Relaxed structures from a DFT study of an adlayer of atomic Br on Mo(111)

They can include metastable forms and reference structures, such as a clean host or a free molecule. Learned potentials proposed many of the starting structures, and made any amorphous part.

A slab (Br14Mo84), relaxed in rev-vdW-DF2 with the first 42 atoms held:
98
Lattice="11.7814 0 0 -5.8907 10.203 0 0 0 27.5" pbc="T T F"
Mo 9.257 0.486 6
Mo 1.683 1.943 6
Mo 5.891 3.401 6
Mo -1.683 4.859 6
Mo 2.525 6.316 6
Mo 6.732 7.774 6
Mo -0.841 9.231 6
Mo 6.732 0.972 6.909
Mo -0.841 2.429 6.909
Mo 3.366 3.887 6.909
Mo 7.574 5.344 6.909
Mo 0 6.802 6.909
Mo 4.208 8.26 6.909
Mo -3.366 9.717 6.909
Mo 0 0 7.818
Mo 4.208 1.458 7.818
Mo 8.415 2.915 7.818
Mo 0.842 4.373 7.818
Mo 5.049 5.83 7.818
Mo -2.525 7.288 7.818
Mo 1.683 8.745 7.818
Mo 9.257 0.486 8.727
Mo 1.683 1.943 8.727
Mo 5.891 3.401 8.727
Mo -1.683 4.859 8.727
Mo 2.525 6.316 8.727
Mo 6.732 7.774 8.727
Mo -0.841 9.231 8.727
Mo 6.732 0.972 9.636
Mo -0.841 2.429 9.636
Mo 3.366 3.887 9.636
Mo 7.574 5.344 9.636
Mo 0 6.802 9.636
Mo 4.208 8.26 9.636
Mo -3.366 9.717 9.636
Mo 0 0 10.545
Mo 4.208 1.458 10.545
Mo 8.415 2.915 10.545
Mo 0.842 4.373 10.545
Mo 5.049 5.83 10.545
Mo -2.525 7.288 10.545
Mo 1.683 8.745 10.545
Mo 1.689 1.945 11.447
Mo 9.258 0.481 11.46
Mo 5.89 3.407 11.465
Mo -1.69 4.853 11.46
Mo 2.541 6.32 11.465
Mo 6.734 7.772 11.459
Mo -0.857 9.242 11.465
Mo -0.004 6.795 12.302
Mo 6.742 0.979 12.351
Mo -0.829 2.405 12.364
Mo 3.377 3.871 12.36
Mo 7.561 5.344 12.361
Mo 4.224 8.267 12.383
Mo -3.391 9.728 12.368
Mo 4.198 1.463 13.306
Mo 8.415 2.906 13.284
Mo 0.854 4.362 13.276
Mo 5.054 5.845 13.325
Mo -2.546 7.303 13.302
Mo 1.684 8.746 13.285
Mo -5.873 10.184 13.304
Mo -1.685 4.806 14.127
Mo 2.551 6.317 14.15
Mo -0.909 9.275 14.138
Mo 9.284 0.463 14.18
Mo 1.712 1.942 14.17
Mo 5.892 3.405 14.221
Mo 6.75 7.744 14.188
Mo -0.001 6.759 14.91
Mo 6.78 0.933 15.024
Mo -0.86 2.424 15.051
Mo 3.339 3.907 15.054
Mo 7.631 5.365 15.071
Mo 4.087 8.294 15.164
Mo -3.3 9.734 15.221
Mo -2.394 7.206 15.83
Mo 1.506 8.728 15.824
Mo 4.319 1.485 15.925
Mo 8.474 2.9 15.908
Mo 0.819 4.49 15.873
Mo 5.024 5.737 15.938
Br 6.206 8.648 16.542
Br 1.026 1.477 16.637
Mo 10.419 0.45 16.84
Br 6.021 3.439 16.976
Br 2.898 5.003 17.415
Br 0.074 7.074 17.443
Br 6.16 0.201 17.467
Br 8.721 5.261 17.457
Br 3.187 8.543 17.747
Br -2.791 8.911 17.707
Br 8.907 1.895 18.26
Br -0.081 3.919 18.259
Br 3.527 1.9 18.43
Br 5.642 6.286 18.506
Br 11.509 0.119 19.225

A slab (Br14Mo84), relaxed in rev-vdW-DF2 with the first 42 atoms held:
98
Lattice="11.7814 0 0 -5.8907 10.203 0 0 0 27.5" pbc="T T F"
Mo 9.257 0.486 6
Mo 1.683 1.943 6
Mo 5.891 3.401 6
Mo -1.683 4.859 6
Mo 2.525 6.316 6
Mo 6.732 7.774 6
Mo -0.841 9.231 6
Mo 6.732 0.972 6.909
Mo -0.841 2.429 6.909
Mo 3.366 3.887 6.909
Mo 7.574 5.344 6.909
Mo 0 6.802 6.909
Mo 4.208 8.26 6.909
Mo -3.366 9.717 6.909
Mo 0 0 7.818
Mo 4.208 1.458 7.818
Mo 8.415 2.915 7.818
Mo 0.842 4.373 7.818
Mo 5.049 5.83 7.818
Mo -2.525 7.288 7.818
Mo 1.683 8.745 7.818
Mo 9.257 0.486 8.727
Mo 1.683 1.943 8.727
Mo 5.891 3.401 8.727
Mo -1.683 4.859 8.727
Mo 2.525 6.316 8.727
Mo 6.732 7.774 8.727
Mo -0.841 9.231 8.727
Mo 6.732 0.972 9.636
Mo -0.841 2.429 9.636
Mo 3.366 3.887 9.636
Mo 7.574 5.344 9.636
Mo 0 6.802 9.636
Mo 4.208 8.26 9.636
Mo -3.366 9.717 9.636
Mo 0 0 10.545
Mo 4.208 1.458 10.545
Mo 8.415 2.915 10.545
Mo 0.842 4.373 10.545
Mo 5.049 5.83 10.545
Mo -2.525 7.288 10.545
Mo 1.683 8.745 10.545
Mo 6.728 7.772 11.44
Mo 9.261 0.49 11.474
Mo 1.675 1.964 11.474
Mo 5.9 3.393 11.457
Mo -1.662 4.855 11.468
Mo 2.5 6.311 11.468
Mo -0.838 9.219 11.472
Mo 6.739 0.956 12.343
Mo 3.355 3.905 12.345
Mo 7.597 5.334 12.303
Mo 4.178 8.233 12.34
Mo -0.834 2.45 12.399
Mo 0.011 6.784 12.419
Mo -3.36 9.729 12.357
Mo 5.044 5.818 13.25
Mo 4.211 1.475 13.279
Mo 8.449 2.896 13.343
Mo -2.542 7.284 13.271
Mo 1.666 8.722 13.321
Mo -5.885 10.193 13.25
Mo 0.838 4.387 13.42
Mo 5.927 3.433 14.125
Mo 6.702 7.769 14.085
Mo 9.265 0.478 14.161
Mo 1.679 1.947 14.182
Mo -1.705 4.894 14.225
Mo -0.847 9.188 14.196
Mo 2.518 6.315 14.279
Mo 6.774 0.939 15.032
Mo 3.462 3.922 15.028
Mo 7.504 5.341 14.961
Mo 4.233 8.197 14.997
Mo -0.789 2.331 15.134
Mo -3.343 9.75 15.078
Mo -0.134 6.93 15.239
Mo 5.893 10.088 15.75
Mo 4.259 1.558 15.771
Mo -2.752 7.341 15.777
Mo 5.141 5.865 15.931
Mo 1.749 8.951 15.963
Mo 8.278 2.915 16.073
Mo 1.15 3.824 16.483
Br -1.348 4.297 16.691
Br 1.787 6.304 16.78
Br 3.941 9.36 17.349
Br 6.267 1.873 17.38
Br -4.744 8.229 17.374
Br 3.402 3.317 17.528
Br 7.361 4.976 17.514
Br 3.519 0.002 17.619
Br 0.404 1.615 17.59
Br -1.241 7.096 17.756
Br 4.462 6.256 18.41
Br 1.032 9.133 18.426
Br 9.043 2.2 18.579
Br 0.793 4.417 19.105

A slab (Br14Mo84), relaxed in rev-vdW-DF2 with the first 42 atoms held:
98
Lattice="11.7814 0 0 -5.8907 10.203 0 0 0 27.5" pbc="T T F"
Mo 9.257 0.486 6
Mo 1.683 1.943 6
Mo 5.891 3.401 6
Mo -1.683 4.859 6
Mo 2.525 6.316 6
Mo 6.732 7.774 6
Mo -0.841 9.231 6
Mo 6.732 0.972 6.909
Mo -0.841 2.429 6.909
Mo 3.366 3.887 6.909
Mo 7.574 5.344 6.909
Mo 0 6.802 6.909
Mo 4.208 8.26 6.909
Mo -3.366 9.717 6.909
Mo 0 0 7.818
Mo 4.208 1.458 7.818
Mo 8.415 2.915 7.818
Mo 0.842 4.373 7.818
Mo 5.049 5.83 7.818
Mo -2.525 7.288 7.818
Mo 1.683 8.745 7.818
Mo 9.257 0.486 8.727
Mo 1.683 1.943 8.727
Mo 5.891 3.401 8.727
Mo -1.683 4.859 8.727
Mo 2.525 6.316 8.727
Mo 6.732 7.774 8.727
Mo -0.841 9.231 8.727
Mo 6.732 0.972 9.636
Mo -0.841 2.429 9.636
Mo 3.366 3.887 9.636
Mo 7.574 5.344 9.636
Mo 0 6.802 9.636
Mo 4.208 8.26 9.636
Mo -3.366 9.717 9.636
Mo 0 0 10.545
Mo 4.208 1.458 10.545
Mo 8.415 2.915 10.545
Mo 0.842 4.373 10.545
Mo 5.049 5.83 10.545
Mo -2.525 7.288 10.545
Mo 1.683 8.745 10.545
Mo 9.254 0.488 11.463
Mo 1.68 1.942 11.468
Mo 5.887 3.397 11.467
Mo -1.689 4.84 11.458
Mo 2.544 6.314 11.461
Mo 6.739 7.773 11.464
Mo -0.858 9.244 11.459
Mo 0.004 6.801 12.288
Mo 6.747 0.981 12.372
Mo -0.849 2.399 12.375
Mo 3.381 3.868 12.367
Mo 7.555 5.344 12.357
Mo 4.22 8.27 12.357
Mo -3.387 9.716 12.373
Mo 4.194 1.454 13.315
Mo 8.408 2.9 13.302
Mo 0.846 4.349 13.274
Mo 5.064 5.816 13.313
Mo -2.539 7.292 13.286
Mo 1.667 8.758 13.267
Mo -5.876 10.198 13.318
Mo -1.688 4.81 14.111
Mo 2.574 6.327 14.13
Mo -0.869 9.258 14.141
Mo 9.266 0.475 14.211
Mo 1.698 1.964 14.186
Mo 6.743 7.757 14.22
Mo 5.891 3.394 14.251
Mo 0.012 6.806 14.873
Mo 7.635 5.365 15.045
Mo 4.048 8.277 14.985
Mo 6.772 0.894 15.074
Mo 3.313 3.896 15.069
Mo -0.895 2.494 15.168
Mo -3.289 9.652 15.153
Mo 0.857 4.551 15.787
Mo -2.394 7.188 15.827
Mo 4.229 1.461 15.904
Mo 8.396 2.961 15.892
Mo 1.576 8.718 15.947
Mo 5.083 5.703 16.04
Br 0.769 0.91 16.435
Br 5.88 8.11 16.684
Mo 4.205 10.152 16.935
Br 5.859 3.388 16.993
Br 2.804 5.041 17.424
Br -0.067 6.94 17.432
Br 5.945 0.131 17.478
Br 8.571 5.258 17.482
Br -0.358 3.481 17.708
Br -3.01 8.829 17.684
Br 8.71 1.754 18.178
Br 3.2 1.862 18.271
Br 2.764 8.544 18.284
Br 5.506 5.963 18.822
Br 11.392 0.047 19.211

A slab (Br14Mo84), relaxed in rev-vdW-DF2 with the first 42 atoms held:
98
Lattice="11.7814 0 0 -5.8907 10.203 0 0 0 27.5" pbc="T T F"
Mo 9.257 0.486 6
Mo 1.683 1.943 6
Mo 5.891 3.401 6
Mo -1.683 4.859 6
Mo 2.525 6.316 6
Mo 6.732 7.774 6
Mo -0.841 9.231 6
Mo 6.732 0.972 6.909
Mo -0.841 2.429 6.909
Mo 3.366 3.887 6.909
Mo 7.574 5.344 6.909
Mo 0 6.802 6.909
Mo 4.208 8.26 6.909
Mo -3.366 9.717 6.909
Mo 0 0 7.818
Mo 4.208 1.458 7.818
Mo 8.415 2.915 7.818
Mo 0.842 4.373 7.818
Mo 5.049 5.83 7.818
Mo -2.525 7.288 7.818
Mo 1.683 8.745 7.818
Mo 9.257 0.486 8.727
Mo 1.683 1.943 8.727
Mo 5.891 3.401 8.727
Mo -1.683 4.859 8.727
Mo 2.525 6.316 8.727
Mo 6.732 7.774 8.727
Mo -0.841 9.231 8.727
Mo 6.732 0.972 9.636
Mo -0.841 2.429 9.636
Mo 3.366 3.887 9.636
Mo 7.574 5.344 9.636
Mo 0 6.802 9.636
Mo 4.208 8.26 9.636
Mo -3.366 9.717 9.636
Mo 0 0 10.545
Mo 4.208 1.458 10.545
Mo 8.415 2.915 10.545
Mo 0.842 4.373 10.545
Mo 5.049 5.83 10.545
Mo -2.525 7.288 10.545
Mo 1.683 8.745 10.545
Mo 1.689 1.962 11.447
Mo 6.714 7.779 11.445
Mo 9.261 0.484 11.462
Mo 5.875 3.386 11.472
Mo -1.67 4.849 11.458
Mo 2.522 6.299 11.481
Mo -0.846 9.24 11.464
Mo 7.56 5.325 12.306
Mo 0.005 6.791 12.342
Mo 4.179 8.259 12.339
Mo -3.371 9.729 12.308
Mo 6.747 0.972 12.418
Mo -0.808 2.423 12.386
Mo 3.361 3.865 12.408
Mo 8.44 2.878 13.24
Mo 11.762 0.015 13.318
Mo 4.224 1.462 13.332
Mo 5.019 5.792 13.303
Mo -2.534 7.296 13.251
Mo 1.674 8.753 13.288
Mo 0.848 4.382 13.373
Mo 6.708 7.789 14.074
Mo -0.851 9.249 14.147
Mo 1.73 1.893 14.152
Mo -1.675 4.834 14.162
Mo 2.48 6.268 14.24
Mo 9.304 0.477 14.288
Mo 5.831 3.35 14.325
Mo 7.6 5.381 14.915
Mo -0.079 6.828 15.024
Mo 4.233 8.192 15.001
Mo -3.395 9.657 15.001
Mo -0.714 2.503 15.132
Mo 6.705 0.866 15.255
Mo 3.284 4.032 15.26
Mo 8.441 2.902 15.675
Mo 5.185 5.935 15.835
Mo -2.678 7.255 15.793
Mo 4.229 1.346 15.931
Mo 1.685 8.571 15.889
Mo 5.966 10.022 15.94
Mo 0.338 4.696 16.365
Br 1.644 2.538 16.627
Br 8.743 0.555 16.968
Br 6.243 2.846 17.039
Br 5.063 8.043 17.428
Br -0.258 9.811 17.355
Br -1.673 3.45 17.521
Br 7.475 5.762 17.489
Br -0.916 6.664 17.53
Br -3.509 9.073 17.494
Br 3.82 4.873 17.653
Br 2.044 7.749 18.283
Br -0.143 0.727 18.481
Br 3.71 1.674 18.693
Br 0.921 4.497 18.966

A slab (Br15Mo84), relaxed in rev-vdW-DF2 with the first 42 atoms held:
99
Lattice="11.7814 0 0 -5.8907 10.203 0 0 0 27.5" pbc="T T F"
Mo 9.257 0.486 6
Mo 1.683 1.943 6
Mo 5.891 3.401 6
Mo -1.683 4.859 6
Mo 2.525 6.316 6
Mo 6.732 7.774 6
Mo -0.841 9.231 6
Mo 6.732 0.972 6.909
Mo -0.841 2.429 6.909
Mo 3.366 3.887 6.909
Mo 7.574 5.344 6.909
Mo 0 6.802 6.909
Mo 4.208 8.26 6.909
Mo -3.366 9.717 6.909
Mo 0 0 7.818
Mo 4.208 1.458 7.818
Mo 8.415 2.915 7.818
Mo 0.842 4.373 7.818
Mo 5.049 5.83 7.818
Mo -2.525 7.288 7.818
Mo 1.683 8.745 7.818
Mo 9.257 0.486 8.727
Mo 1.683 1.943 8.727
Mo 5.891 3.401 8.727
Mo -1.683 4.859 8.727
Mo 2.525 6.316 8.727
Mo 6.732 7.774 8.727
Mo -0.841 9.231 8.727
Mo 6.732 0.972 9.636
Mo -0.841 2.429 9.636
Mo 3.366 3.887 9.636
Mo 7.574 5.344 9.636
Mo 0 6.802 9.636
Mo 4.208 8.26 9.636
Mo -3.366 9.717 9.636
Mo 0 0 10.545
Mo 4.208 1.458 10.545
Mo 8.415 2.915 10.545
Mo 0.842 4.373 10.545
Mo 5.049 5.83 10.545
Mo -2.525 7.288 10.545
Mo 1.683 8.745 10.545
Mo 2.525 6.324 11.448
Mo 9.262 0.485 11.471
Mo 1.687 1.929 11.471
Mo 5.881 3.398 11.469
Mo -1.693 4.853 11.46
Mo 6.746 7.781 11.466
Mo -0.85 9.246 11.452
Mo 3.352 3.871 12.322
Mo -0.018 6.805 12.306
Mo 4.232 8.272 12.33
Mo 6.708 0.959 12.388
Mo -0.817 2.412 12.365
Mo 7.561 5.353 12.391
Mo -3.362 9.717 12.425
Mo 8.389 2.895 13.254
Mo 0.827 4.372 13.268
Mo 5.057 5.833 13.301
Mo -2.532 7.268 13.314
Mo 1.692 8.76 13.312
Mo 4.2 1.489 13.366
Mo -5.857 10.188 13.356
Mo -1.713 4.839 14.135
Mo 2.489 6.336 14.083
Mo -0.832 9.166 14.14
Mo 9.234 0.481 14.156
Mo 5.875 3.385 14.188
Mo 1.684 1.945 14.251
Mo 6.782 7.766 14.258
Mo -0.825 2.442 15.032
Mo 3.317 3.989 14.978
Mo 0.026 6.75 14.992
Mo 4.14 8.279 14.993
Mo 6.665 0.951 15.141
Mo -3.224 9.76 15.084
Mo 7.534 5.271 15.173
Mo 8.445 2.87 15.732
Mo 4.939 5.845 15.826
Mo 0.826 4.43 15.876
Mo -2.397 6.981 15.957
Mo 1.804 8.618 15.967
Mo 5.569 10.199 16.067
Mo 4.418 2.087 16.477
Br -4.502 8.339 16.739
Br -1.075 9.779 16.653
Br 1.992 1.362 16.798
Br -2.285 4.74 17.258
Br 9.914 1.507 17.378
Br 0.829 6.606 17.439
Br 6.713 2.334 17.526
Br 3.598 4.319 17.512
Br 3.987 7.688 17.483
Br 6.55 5.562 17.832
Br 0.507 3.582 18.387
Br 1.609 9.572 18.437
Br -2.155 7.593 18.58
Br -5.737 10.006 18.891
Br 4.11 1.498 19.106

A slab (Br15Mo84), relaxed in rev-vdW-DF2 with the first 42 atoms held:
99
Lattice="11.7814 0 0 -5.8907 10.203 0 0 0 27.5" pbc="T T F"
Mo 9.257 0.486 6
Mo 1.683 1.943 6
Mo 5.891 3.401 6
Mo -1.683 4.859 6
Mo 2.525 6.316 6
Mo 6.732 7.774 6
Mo -0.841 9.231 6
Mo 6.732 0.972 6.909
Mo -0.841 2.429 6.909
Mo 3.366 3.887 6.909
Mo 7.574 5.344 6.909
Mo 0 6.802 6.909
Mo 4.208 8.26 6.909
Mo -3.366 9.717 6.909
Mo 0 0 7.818
Mo 4.208 1.458 7.818
Mo 8.415 2.915 7.818
Mo 0.842 4.373 7.818
Mo 5.049 5.83 7.818
Mo -2.525 7.288 7.818
Mo 1.683 8.745 7.818
Mo 9.257 0.486 8.727
Mo 1.683 1.943 8.727
Mo 5.891 3.401 8.727
Mo -1.683 4.859 8.727
Mo 2.525 6.316 8.727
Mo 6.732 7.774 8.727
Mo -0.841 9.231 8.727
Mo 6.732 0.972 9.636
Mo -0.841 2.429 9.636
Mo 3.366 3.887 9.636
Mo 7.574 5.344 9.636
Mo 0 6.802 9.636
Mo 4.208 8.26 9.636
Mo -3.366 9.717 9.636
Mo 0 0 10.545
Mo 4.208 1.458 10.545
Mo 8.415 2.915 10.545
Mo 0.842 4.373 10.545
Mo 5.049 5.83 10.545
Mo -2.525 7.288 10.545
Mo 1.683 8.745 10.545
Mo 2.533 6.305 11.446
Mo 9.232 0.496 11.468
Mo 1.704 1.931 11.473
Mo 5.904 3.388 11.479
Mo -1.708 4.863 11.472
Mo 6.753 7.771 11.453
Mo -0.851 9.252 11.457
Mo -0.858 2.421 12.328
Mo 3.398 3.861 12.343
Mo -0.01 6.804 12.299
Mo 4.225 8.269 12.335
Mo 6.709 0.994 12.414
Mo 7.555 5.338 12.387
Mo -3.356 9.716 12.401
Mo 1.67 8.738 13.248
Mo 0.832 4.356 13.26
Mo 5.076 5.807 13.289
Mo 5.885 10.197 13.253
Mo 4.233 1.464 13.415
Mo 8.385 2.92 13.381
Mo -2.559 7.311 13.352
Mo 2.552 6.293 14.072
Mo 9.193 0.484 14.188
Mo 1.698 1.922 14.167
Mo -1.733 4.882 14.165
Mo 6.709 7.787 14.178
Mo -0.812 9.199 14.193
Mo 5.881 3.412 14.297
Mo 0.012 6.725 14.915
Mo -0.834 2.396 14.987
Mo 4.148 8.254 14.984
Mo 3.283 3.952 15.053
Mo 7.635 5.394 15.139
Mo -3.393 9.828 15.116
Mo 6.861 0.894 15.232
Mo 11.679 0.019 15.823
Mo 0.772 4.422 15.796
Mo 1.732 8.542 15.756
Mo 5.016 5.895 15.867
Mo 8.687 3.007 16.07
Mo -2.353 7.122 16.339
Mo 3.707 1.765 16.473
Br -1.343 9.51 16.677
Br 6.056 2.758 16.771
Br 6.864 7.708 16.818
Br 3.292 7.252 17.39
Br -0.706 3.041 17.456
Br -0.011 6.479 17.468
Br 1.726 0.641 17.584
Br 2.62 3.89 17.554
Br 8.554 5.084 17.566
Br 1.478 10.11 17.669
Br 4.727 10.017 18.148
Br 5.433 5.25 18.483
Br 8.341 2.49 19.005
Br -2.584 7.799 18.991
Br 4.362 1.535 19.064

A slab (Br15Mo84), relaxed in rev-vdW-DF2 with the first 42 atoms held:
99
Lattice="11.7814 0 0 -5.8907 10.203 0 0 0 27.5" pbc="T T F"
Mo 9.257 0.486 6
Mo 1.683 1.943 6
Mo 5.891 3.401 6
Mo -1.683 4.859 6
Mo 2.525 6.316 6
Mo 6.732 7.774 6
Mo -0.841 9.231 6
Mo 6.732 0.972 6.909
Mo -0.841 2.429 6.909
Mo 3.366 3.887 6.909
Mo 7.574 5.344 6.909
Mo 0 6.802 6.909
Mo 4.208 8.26 6.909
Mo -3.366 9.717 6.909
Mo 0 0 7.818
Mo 4.208 1.458 7.818
Mo 8.415 2.915 7.818
Mo 0.842 4.373 7.818
Mo 5.049 5.83 7.818
Mo -2.525 7.288 7.818
Mo 1.683 8.745 7.818
Mo 9.257 0.486 8.727
Mo 1.683 1.943 8.727
Mo 5.891 3.401 8.727
Mo -1.683 4.859 8.727
Mo 2.525 6.316 8.727
Mo 6.732 7.774 8.727
Mo -0.841 9.231 8.727
Mo 6.732 0.972 9.636
Mo -0.841 2.429 9.636
Mo 3.366 3.887 9.636
Mo 7.574 5.344 9.636
Mo 0 6.802 9.636
Mo 4.208 8.26 9.636
Mo -3.366 9.717 9.636
Mo 0 0 10.545
Mo 4.208 1.458 10.545
Mo 8.415 2.915 10.545
Mo 0.842 4.373 10.545
Mo 5.049 5.83 10.545
Mo -2.525 7.288 10.545
Mo 1.683 8.745 10.545
Mo 2.523 6.325 11.448
Mo 9.262 0.483 11.473
Mo 1.684 1.929 11.475
Mo 5.88 3.394 11.468
Mo -1.69 4.854 11.46
Mo 6.746 7.784 11.467
Mo -0.85 9.247 11.452
Mo 3.355 3.872 12.31
Mo -0.016 6.806 12.307
Mo 4.233 8.274 12.329
Mo 6.707 0.957 12.391
Mo -0.82 2.41 12.373
Mo 7.558 5.352 12.379
Mo -3.366 9.718 12.432
Mo 8.395 2.893 13.248
Mo 0.829 4.371 13.274
Mo 5.05 5.839 13.298
Mo -2.526 7.275 13.31
Mo 1.691 8.758 13.316
Mo 4.191 1.481 13.368
Mo -5.859 10.189 13.362
Mo -1.694 4.832 14.14
Mo 2.503 6.341 14.082
Mo -0.837 9.165 14.143
Mo 9.234 0.483 14.166
Mo 5.867 3.382 14.178
Mo 1.684 1.945 14.26
Mo 6.771 7.765 14.25
Mo 3.345 3.994 14.948
Mo 0.023 6.741 14.994
Mo 4.15 8.268 14.999
Mo 6.653 0.959 15.135
Mo -0.835 2.456 15.057
Mo 7.53 5.285 15.072
Mo -3.24 9.74 15.109
Mo 8.412 2.892 15.724
Mo 0.865 4.449 15.873
Mo 4.966 5.826 15.886
Mo -2.415 6.98 15.94
Mo 1.8 8.617 15.963
Mo 11.436 -0.001 16.082
Mo 4.353 2.089 16.471
Br -1.087 9.795 16.648
Br 1.938 1.342 16.825
Br -4.536 8.28 16.758
Br -2.666 4.822 17.32
Br 9.842 1.504 17.359
Br 0.773 6.638 17.442
Br 6.634 2.436 17.512
Br 3.426 4.32 17.479
Br 3.894 7.7 17.471
Br 6.22 5.664 18.24
Br 0.26 3.642 18.304
Br 1.571 9.634 18.41
Br -2.157 7.633 18.582
Br 5.97 9.997 18.869
Br 4.072 1.512 19.099

A slab (Br15Mo84), relaxed in rev-vdW-DF2 with the first 42 atoms held:
99
Lattice="11.7814 0 0 -5.8907 10.203 0 0 0 27.5" pbc="T T F"
Mo 9.257 0.486 6
Mo 1.683 1.943 6
Mo 5.891 3.401 6
Mo -1.683 4.859 6
Mo 2.525 6.316 6
Mo 6.732 7.774 6
Mo -0.841 9.231 6
Mo 6.732 0.972 6.909
Mo -0.841 2.429 6.909
Mo 3.366 3.887 6.909
Mo 7.574 5.344 6.909
Mo 0 6.802 6.909
Mo 4.208 8.26 6.909
Mo -3.366 9.717 6.909
Mo 0 0 7.818
Mo 4.208 1.458 7.818
Mo 8.415 2.915 7.818
Mo 0.842 4.373 7.818
Mo 5.049 5.83 7.818
Mo -2.525 7.288 7.818
Mo 1.683 8.745 7.818
Mo 9.257 0.486 8.727
Mo 1.683 1.943 8.727
Mo 5.891 3.401 8.727
Mo -1.683 4.859 8.727
Mo 2.525 6.316 8.727
Mo 6.732 7.774 8.727
Mo -0.841 9.231 8.727
Mo 6.732 0.972 9.636
Mo -0.841 2.429 9.636
Mo 3.366 3.887 9.636
Mo 7.574 5.344 9.636
Mo 0 6.802 9.636
Mo 4.208 8.26 9.636
Mo -3.366 9.717 9.636
Mo 0 0 10.545
Mo 4.208 1.458 10.545
Mo 8.415 2.915 10.545
Mo 0.842 4.373 10.545
Mo 5.049 5.83 10.545
Mo -2.525 7.288 10.545
Mo 1.683 8.745 10.545
Mo 9.262 0.483 11.468
Mo 1.69 1.931 11.468
Mo 5.876 3.398 11.465
Mo -1.687 4.853 11.453
Mo 2.522 6.321 11.454
Mo 6.74 7.782 11.469
Mo -0.849 9.247 11.452
Mo 3.353 3.867 12.345
Mo -0.014 6.803 12.315
Mo 4.228 8.271 12.343
Mo 6.709 0.957 12.387
Mo -0.814 2.412 12.353
Mo 7.559 5.353 12.356
Mo -3.362 9.72 12.417
Mo 8.39 2.888 13.249
Mo 0.836 4.373 13.279
Mo 5.038 5.835 13.302
Mo -2.53 7.274 13.306
Mo 1.691 8.755 13.303
Mo 4.202 1.497 13.373
Mo -5.865 10.185 13.362
Mo -1.706 4.844 14.103
Mo 2.493 6.321 14.112
Mo -0.826 9.163 14.145
Mo 9.232 0.479 14.155
Mo 1.672 1.956 14.242
Mo 5.873 3.383 14.179
Mo 6.778 7.781 14.264
Mo -0.843 2.425 15.016
Mo 3.334 3.992 15.044
Mo 0.015 6.758 15.011
Mo 4.123 8.271 15.03
Mo 6.685 0.97 15.142
Mo 7.537 5.27 15.054
Mo -3.225 9.78 15.055
Mo 8.486 2.901 15.745
Mo 5.018 5.842 15.832
Mo 0.707 4.415 15.903
Mo 1.773 8.655 15.942
Mo -2.427 6.914 15.992
Mo 5.591 10.187 16.062
Mo 4.506 2.096 16.51
Br -4.445 8.383 16.749
Br -1.066 9.768 16.657
Br 2.062 1.415 16.753
Br -1.852 4.68 17.197
Br 9.99 1.522 17.403
Br 0.969 6.602 17.433
Br 4.202 7.668 17.529
Br 6.804 2.252 17.55
Br 3.798 4.33 17.564
Br 6.861 5.485 17.655
Br 1.722 9.522 18.424
Br 0.816 3.567 18.486
Br -2.093 7.527 18.572
Br -5.621 10.068 18.908
Br 4.163 1.475 19.118
